Relaxed structures from a DFT study of these cases:
- benzaldehyde adsorbed on bare Mo(110)
- the reaction benzaldehyde → C7H5O* + H* (by C-H scission) on bare Mo(110)

They can include metastable forms and reference structures, such as a clean host or a free molecule. Learned potentials proposed many of the starting structures, and made any amorphous part.

A slab (C7H6Mo64O), relaxed in r2SCAN+rVV10 with the first 32 atoms held:
78
Lattice="10.8912 0 0 -3.6304 10.2683 0 0 0 27.5" pbc="T T F"
Mo 0.908 1.284 6
Mo 3.63 1.284 6
Mo 6.353 1.284 6
Mo 9.076 1.284 6
Mo 0 3.851 6
Mo 2.723 3.851 6
Mo 5.446 3.851 6
Mo 8.168 3.851 6
Mo -0.908 6.418 6
Mo 1.815 6.418 6
Mo 4.538 6.418 6
Mo 7.261 6.418 6
Mo -1.815 8.985 6
Mo 0.908 8.985 6
Mo 3.63 8.985 6
Mo 6.353 8.985 6
Mo 0 0 8.223
Mo 2.723 0 8.223
Mo 5.446 0 8.223
Mo 8.168 0 8.223
Mo -0.908 2.567 8.223
Mo 1.815 2.567 8.223
Mo 4.538 2.567 8.223
Mo 7.261 2.567 8.223
Mo -1.815 5.134 8.223
Mo 0.908 5.134 8.223
Mo 3.63 5.134 8.223
Mo 6.353 5.134 8.223
Mo -2.723 7.701 8.223
Mo 0 7.701 8.223
Mo 2.723 7.701 8.223
Mo 5.446 7.701 8.223
Mo 9.086 1.278 10.45
Mo 5.44 3.844 10.431
Mo 8.146 3.842 10.437
Mo 1.829 6.42 10.431
Mo 7.265 6.415 10.43
Mo -1.806 8.991 10.432
Mo 0.907 1.281 10.456
Mo 3.633 1.283 10.459
Mo 6.357 1.276 10.468
Mo -0.007 3.863 10.468
Mo 2.706 3.868 10.464
Mo -0.885 6.421 10.461
Mo 4.548 6.411 10.464
Mo 0.913 8.983 10.464
Mo 3.634 8.989 10.452
Mo 6.361 8.979 10.465
Mo 0.01 0.007 12.589
Mo 2.728 0.002 12.578
Mo -0.882 2.534 12.601
Mo 1.844 2.535 12.58
Mo 4.536 2.572 12.581
Mo 7.24 2.55 12.567
Mo 3.617 5.132 12.573
Mo 9.081 5.076 12.62
Mo 0.015 7.695 12.565
Mo 2.738 7.697 12.582
Mo 5.403 7.729 12.609
Mo 1.822 10.259 12.594
Mo 4.557 10.26 12.597
Mo 6.361 5.132 12.671
Mo -2.72 7.714 12.666
Mo 0.938 5.113 12.792
C -0.715 4.38 14.576
C 6.66 6.85 14.631
C 7.682 4.609 14.749
O 0.519 4.929 14.723
C 9.006 5.21 14.787
C -1.772 6.656 14.755
H -0.801 3.323 14.905
C 6.508 5.422 14.857
H 5.787 7.462 14.913
C 7.953 7.477 14.854
H 7.613 3.566 15.065
H -0.811 7.068 15.065
H -2.879 8.442 15.342
H 5.626 5.038 15.356

A slab (C7H6Mo64O), relaxed in r2SCAN+rVV10 with the first 32 atoms held:
78
Lattice="10.8912 0 0 -3.6304 10.2683 0 0 0 27.5" pbc="T T F"
Mo 0.908 1.284 6
Mo 3.63 1.284 6
Mo 6.353 1.284 6
Mo 9.076 1.284 6
Mo 0 3.851 6
Mo 2.723 3.851 6
Mo 5.446 3.851 6
Mo 8.168 3.851 6
Mo -0.908 6.418 6
Mo 1.815 6.418 6
Mo 4.538 6.418 6
Mo 7.261 6.418 6
Mo -1.815 8.985 6
Mo 0.908 8.985 6
Mo 3.63 8.985 6
Mo 6.353 8.985 6
Mo 0 0 8.223
Mo 2.723 0 8.223
Mo 5.446 0 8.223
Mo 8.168 0 8.223
Mo -0.908 2.567 8.223
Mo 1.815 2.567 8.223
Mo 4.538 2.567 8.223
Mo 7.261 2.567 8.223
Mo -1.815 5.134 8.223
Mo 0.908 5.134 8.223
Mo 3.63 5.134 8.223
Mo 6.353 5.134 8.223
Mo -2.723 7.701 8.223
Mo 0 7.701 8.223
Mo 2.723 7.701 8.223
Mo 5.446 7.701 8.223
Mo 9.071 1.287 10.442
Mo 2.715 3.835 10.446
Mo 5.425 3.844 10.437
Mo 8.158 3.85 10.449
Mo 7.264 6.42 10.433
Mo -1.806 8.987 10.445
Mo 3.638 8.985 10.449
Mo 6.39 8.999 10.419
Mo 0.905 1.29 10.468
Mo 3.63 1.276 10.463
Mo 6.35 1.282 10.452
Mo -0.012 3.861 10.462
Mo -0.918 6.427 10.455
Mo 1.831 6.414 10.466
Mo 4.533 6.417 10.47
Mo 0.926 8.97 10.463
Mo 0.007 0.044 12.546
Mo 8.15 0.041 12.575
Mo 7.256 2.53 12.563
Mo 1.819 2.559 12.593
Mo 4.509 2.576 12.577
Mo 9.97 2.564 12.588
Mo 0.871 5.12 12.559
Mo 3.64 5.111 12.644
Mo 6.318 5.098 12.636
Mo 0.033 7.687 12.561
Mo 5.453 7.782 12.594
Mo 1.83 10.244 12.586
Mo -0.895 10.263 12.58
Mo 9.036 5.118 12.662
Mo 2.703 7.643 12.712
Mo -2.693 7.707 12.706
O 3.332 6.452 14.382
C 4.368 7.331 14.618
C 5.733 6.856 14.718
C 7.501 5.114 14.788
C 6.1 5.461 14.822
C 8.512 6.155 14.791
C 6.758 7.886 14.781
C 8.131 7.533 14.943
H -1.385 5.891 15.144
H 6.452 8.877 15.102
H 7.78 4.146 15.189
H 5.406 4.781 15.301
H 4.091 8.162 15.268
H -2.08 8.23 15.412

A slab (C7H6Mo64O), relaxed in r2SCAN+rVV10 with the first 32 atoms held:
78
Lattice="10.8912 0 0 -3.6304 10.2683 0 0 0 27.5" pbc="T T F"
Mo 0.908 1.284 6
Mo 3.63 1.284 6
Mo 6.353 1.284 6
Mo 9.076 1.284 6
Mo 0 3.851 6
Mo 2.723 3.851 6
Mo 5.446 3.851 6
Mo 8.168 3.851 6
Mo -0.908 6.418 6
Mo 1.815 6.418 6
Mo 4.538 6.418 6
Mo 7.261 6.418 6
Mo -1.815 8.985 6
Mo 0.908 8.985 6
Mo 3.63 8.985 6
Mo 6.353 8.985 6
Mo 0 0 8.223
Mo 2.723 0 8.223
Mo 5.446 0 8.223
Mo 8.168 0 8.223
Mo -0.908 2.567 8.223
Mo 1.815 2.567 8.223
Mo 4.538 2.567 8.223
Mo 7.261 2.567 8.223
Mo -1.815 5.134 8.223
Mo 0.908 5.134 8.223
Mo 3.63 5.134 8.223
Mo 6.353 5.134 8.223
Mo -2.723 7.701 8.223
Mo 0 7.701 8.223
Mo 2.723 7.701 8.223
Mo 5.446 7.701 8.223
Mo 0.92 1.295 10.437
Mo 9.099 1.296 10.435
Mo 1.796 6.399 10.431
Mo 4.508 6.397 10.408
Mo 0.899 8.97 10.429
Mo 3.605 8.974 10.443
Mo 3.654 1.269 10.477
Mo 6.368 1.281 10.463
Mo 2.723 3.842 10.455
Mo 5.453 3.847 10.454
Mo -0.002 3.858 10.463
Mo 8.161 3.859 10.455
Mo -0.933 6.425 10.461
Mo 7.242 6.426 10.472
Mo -1.835 8.993 10.472
Mo 6.353 8.982 10.474
Mo -0.862 2.582 12.548
Mo 2.774 0.023 12.572
Mo 8.237 0.084 12.575
Mo 1.819 2.567 12.59
Mo 4.522 2.605 12.591
Mo 7.241 2.587 12.611
Mo 3.632 5.113 12.552
Mo 6.361 5.122 12.595
Mo 0.913 5.163 12.567
Mo 9.041 5.16 12.592
Mo -0.044 7.728 12.565
Mo 2.733 7.745 12.612
Mo 0.01 0.033 12.658
Mo 5.377 7.642 12.655
Mo -2.687 7.751 12.696
Mo 1.825 10.226 12.795
O 7.445 8.895 14.341
C 6.287 8.178 14.636
C 7.279 0.708 14.695
C 3.804 8.085 14.706
C 5.023 8.899 14.683
C 8.569 0.061 14.768
C 2.511 8.77 14.788
C 2.426 10.214 14.904
H 7.252 1.759 15.007
H 9.421 0.617 15.147
H 3.868 7.132 15.223
H 1.713 8.208 15.261
H 6.446 7.385 15.366
H 5.262 0.379 15.503

A slab (C7H6Mo64O), relaxed in r2SCAN+rVV10 with the first 32 atoms held:
78
Lattice="10.8912 0 0 -3.6304 10.2683 0 0 0 27.5" pbc="T T F"
Mo 0.908 1.284 6
Mo 3.63 1.284 6
Mo 6.353 1.284 6
Mo 9.076 1.284 6
Mo 0 3.851 6
Mo 2.723 3.851 6
Mo 5.446 3.851 6
Mo 8.168 3.851 6
Mo -0.908 6.418 6
Mo 1.815 6.418 6
Mo 4.538 6.418 6
Mo 7.261 6.418 6
Mo -1.815 8.985 6
Mo 0.908 8.985 6
Mo 3.63 8.985 6
Mo 6.353 8.985 6
Mo 0 0 8.223
Mo 2.723 0 8.223
Mo 5.446 0 8.223
Mo 8.168 0 8.223
Mo -0.908 2.567 8.223
Mo 1.815 2.567 8.223
Mo 4.538 2.567 8.223
Mo 7.261 2.567 8.223
Mo -1.815 5.134 8.223
Mo 0.908 5.134 8.223
Mo 3.63 5.134 8.223
Mo 6.353 5.134 8.223
Mo -2.723 7.701 8.223
Mo 0 7.701 8.223
Mo 2.723 7.701 8.223
Mo 5.446 7.701 8.223
Mo 0.911 1.292 10.447
Mo 9.094 1.291 10.444
Mo 2.704 3.836 10.433
Mo 8.167 3.846 10.433
Mo -0.902 6.418 10.441
Mo 4.52 6.393 10.443
Mo 0.902 8.985 10.442
Mo 6.348 9.01 10.438
Mo 3.625 1.287 10.453
Mo 6.364 1.278 10.456
Mo -0.002 3.854 10.466
Mo 5.416 3.861 10.46
Mo 1.83 6.407 10.477
Mo 7.256 6.425 10.454
Mo -1.824 8.999 10.463
Mo 3.637 8.976 10.46
Mo 2.725 0.004 12.584
Mo 5.404 0.017 12.576
Mo 1.811 2.565 12.581
Mo 4.528 2.6 12.575
Mo 7.248 2.579 12.577
Mo 9.97 2.586 12.576
Mo 0.926 5.139 12.589
Mo 6.425 5.123 12.575
Mo 9.061 5.151 12.587
Mo -2.675 7.656 12.597
Mo -0.023 7.699 12.597
Mo 5.428 7.692 12.619
Mo 2.663 7.774 12.587
Mo 8.132 0.056 12.728
Mo 7.212 10.252 12.691
Mo 3.62 5.148 12.783
C 5.295 6.183 14.44
C 6.822 8.194 14.579
H 6.164 5.527 14.732
O 4.076 5.62 14.674
C 4.376 8.488 14.692
H 7.677 7.533 14.822
C 5.503 7.601 14.768
C 9.509 0.192 14.917
H 3.398 8.062 14.948
C 7.026 9.614 14.858
C 4.539 9.925 14.895
H 9.634 1.194 15.314
H 7.387 0.202 15.408
H -2.958 9.921 15.364

A slab (C7H6Mo64O), relaxed in r2SCAN+rVV10 with the first 32 atoms held:
78
Lattice="10.8912 0 0 -3.6304 10.2683 0 0 0 27.5" pbc="T T F"
Mo 0.908 1.284 6
Mo 3.63 1.284 6
Mo 6.353 1.284 6
Mo 9.076 1.284 6
Mo 0 3.851 6
Mo 2.723 3.851 6
Mo 5.446 3.851 6
Mo 8.168 3.851 6
Mo -0.908 6.418 6
Mo 1.815 6.418 6
Mo 4.538 6.418 6
Mo 7.261 6.418 6
Mo -1.815 8.985 6
Mo 0.908 8.985 6
Mo 3.63 8.985 6
Mo 6.353 8.985 6
Mo 0 0 8.223
Mo 2.723 0 8.223
Mo 5.446 0 8.223
Mo 8.168 0 8.223
Mo -0.908 2.567 8.223
Mo 1.815 2.567 8.223
Mo 4.538 2.567 8.223
Mo 7.261 2.567 8.223
Mo -1.815 5.134 8.223
Mo 0.908 5.134 8.223
Mo 3.63 5.134 8.223
Mo 6.353 5.134 8.223
Mo -2.723 7.701 8.223
Mo 0 7.701 8.223
Mo 2.723 7.701 8.223
Mo 5.446 7.701 8.223
Mo 6.362 1.299 10.43
Mo -0.003 3.838 10.449
Mo -0.907 6.389 10.434
Mo 4.527 6.423 10.447
Mo 7.259 6.416 10.438
Mo 3.643 9.012 10.426
Mo 0.925 1.27 10.46
Mo 3.641 1.274 10.46
Mo 9.092 1.286 10.467
Mo 8.16 3.841 10.452
Mo 2.7 3.851 10.459
Mo 5.423 3.863 10.458
Mo 1.824 6.423 10.475
Mo -1.8 8.988 10.458
Mo 0.919 8.984 10.474
Mo 6.362 8.973 10.454
Mo 8.203 0.016 12.544
Mo 2.709 0.021 12.646
Mo 1.853 2.518 12.583
Mo 7.241 2.54 12.577
Mo -0.9 2.564 12.568
Mo 4.568 2.555 12.565
Mo 6.369 5.137 12.58
Mo 9.027 5.096 12.559
Mo 5.46 7.695 12.588
Mo 8.171 7.682 12.585
Mo -3.587 10.232 12.602
Mo 1.824 10.237 12.628
Mo 0.895 5.139 12.706
Mo -0.128 7.621 12.652
Mo 2.816 7.715 12.651
Mo 3.651 5.101 12.76
O 0.447 9.227 14.106
C 1.769 8.878 14.495
C 0.789 6.586 14.636
C 1.968 7.449 14.735
C 2.228 4.603 14.889
C 0.921 5.176 14.913
C 3.267 6.867 14.879
C 3.412 5.418 14.959
H -0.155 7.032 14.971
H 2.321 3.562 15.188
H 2.202 9.587 15.206
H 0.096 4.623 15.342
H 4.083 7.474 15.257
H 4.286 5.011 15.454

A slab (C7H6Mo64O), relaxed in r2SCAN+rVV10 with the first 32 atoms held:
78
Lattice="10.8912 0 0 -3.6304 10.2683 0 0 0 27.5" pbc="T T F"
Mo 0.908 1.284 6
Mo 3.63 1.284 6
Mo 6.353 1.284 6
Mo 9.076 1.284 6
Mo 0 3.851 6
Mo 2.723 3.851 6
Mo 5.446 3.851 6
Mo 8.168 3.851 6
Mo -0.908 6.418 6
Mo 1.815 6.418 6
Mo 4.538 6.418 6
Mo 7.261 6.418 6
Mo -1.815 8.985 6
Mo 0.908 8.985 6
Mo 3.63 8.985 6
Mo 6.353 8.985 6
Mo 0 0 8.223
Mo 2.723 0 8.223
Mo 5.446 0 8.223
Mo 8.168 0 8.223
Mo -0.908 2.567 8.223
Mo 1.815 2.567 8.223
Mo 4.538 2.567 8.223
Mo 7.261 2.567 8.223
Mo -1.815 5.134 8.223
Mo 0.908 5.134 8.223
Mo 3.63 5.134 8.223
Mo 6.353 5.134 8.223
Mo -2.723 7.701 8.223
Mo 0 7.701 8.223
Mo 2.723 7.701 8.223
Mo 5.446 7.701 8.223
Mo 0.898 1.27 10.44
Mo 6.351 1.282 10.438
Mo -0.009 3.836 10.448
Mo 2.689 3.836 10.418
Mo 8.157 3.862 10.448
Mo 4.551 6.442 10.442
Mo 6.373 9.003 10.435
Mo 3.624 1.283 10.457
Mo 9.07 1.292 10.467
Mo 5.436 3.86 10.465
Mo -0.897 6.411 10.46
Mo 1.83 6.417 10.469
Mo 7.253 6.431 10.454
Mo -1.81 8.985 10.45
Mo 0.923 8.974 10.454
Mo 3.638 8.978 10.478
Mo 5.465 0.012 12.594
Mo 8.17 0.041 12.576
Mo 4.597 2.532 12.603
Mo 1.802 2.569 12.644
Mo 7.223 2.595 12.594
Mo 9.968 2.581 12.585
Mo 3.57 5.089 12.594
Mo 6.34 5.124 12.629
Mo 9.037 5.149 12.581
Mo 0.008 7.732 12.57
Mo 5.467 7.719 12.648
Mo 8.134 7.702 12.587
Mo -3.622 10.259 12.566
Mo -0.898 10.263 12.579
Mo 0.813 5.154 12.721
Mo 2.748 7.752 12.668
C 4.696 5.887 14.411
O 4.449 7.264 14.389
C 3.53 3.618 14.581
C 2.307 2.86 14.834
H 4.474 3.104 14.841
C 3.521 5.065 14.757
C 2.248 5.717 14.792
C 1.06 3.55 14.86
C 1.018 4.994 14.925
H 5.647 5.606 14.911
H 2.239 6.77 15.06
H 0.186 3.014 15.221
H 2.384 1.885 15.3
H 0.176 5.476 15.406

A slab (C7H6Mo64O), relaxed in r2SCAN+rVV10 with the first 32 atoms held:
78
Lattice="10.8912 0 0 -3.6304 10.2683 0 0 0 27.5" pbc="T T F"
Mo 0.908 1.284 6
Mo 3.63 1.284 6
Mo 6.353 1.284 6
Mo 9.076 1.284 6
Mo 0 3.851 6
Mo 2.723 3.851 6
Mo 5.446 3.851 6
Mo 8.168 3.851 6
Mo -0.908 6.418 6
Mo 1.815 6.418 6
Mo 4.538 6.418 6
Mo 7.261 6.418 6
Mo -1.815 8.985 6
Mo 0.908 8.985 6
Mo 3.63 8.985 6
Mo 6.353 8.985 6
Mo 0 0 8.223
Mo 2.723 0 8.223
Mo 5.446 0 8.223
Mo 8.168 0 8.223
Mo -0.908 2.567 8.223
Mo 1.815 2.567 8.223
Mo 4.538 2.567 8.223
Mo 7.261 2.567 8.223
Mo -1.815 5.134 8.223
Mo 0.908 5.134 8.223
Mo 3.63 5.134 8.223
Mo 6.353 5.134 8.223
Mo -2.723 7.701 8.223
Mo 0 7.701 8.223
Mo 2.723 7.701 8.223
Mo 5.446 7.701 8.223
Mo 0.91 1.292 10.444
Mo 3.619 1.287 10.448
Mo 9.094 1.288 10.444
Mo 2.696 3.835 10.43
Mo 8.164 3.846 10.441
Mo -0.901 6.417 10.436
Mo 7.257 6.428 10.448
Mo 0.902 8.986 10.441
Mo 6.351 9.019 10.428
Mo 6.367 1.276 10.459
Mo -0.001 3.851 10.463
Mo 5.416 3.862 10.478
Mo 1.831 6.411 10.471
Mo 4.534 6.382 10.464
Mo -1.821 9.003 10.461
Mo 3.632 8.983 10.452
Mo 2.718 0.009 12.577
Mo 5.414 0.005 12.57
Mo 1.815 2.567 12.583
Mo 4.505 2.596 12.59
Mo 7.268 2.557 12.595
Mo 9.967 2.589 12.574
Mo 0.93 5.14 12.586
Mo 9.051 5.147 12.589
Mo -2.668 7.643 12.58
Mo -0.02 7.699 12.595
Mo 5.418 7.726 12.56
Mo 2.663 7.783 12.597
Mo 6.444 5.14 12.712
Mo 7.214 10.253 12.688
Mo 8.131 0.052 12.752
Mo 3.576 5.155 12.761
H 5.991 3.436 13.72
C 5.38 6.146 14.278
C 6.858 8.181 14.516
O 4.187 5.591 14.603
C 5.563 7.541 14.703
H 7.724 7.517 14.73
C 4.419 8.429 14.682
C 7.048 9.591 14.844
C 9.521 0.151 14.946
H 3.448 7.988 14.941
C 4.565 9.861 14.921
H -2.934 9.892 15.35
H 7.401 0.127 15.43
H 9.635 1.148 15.357
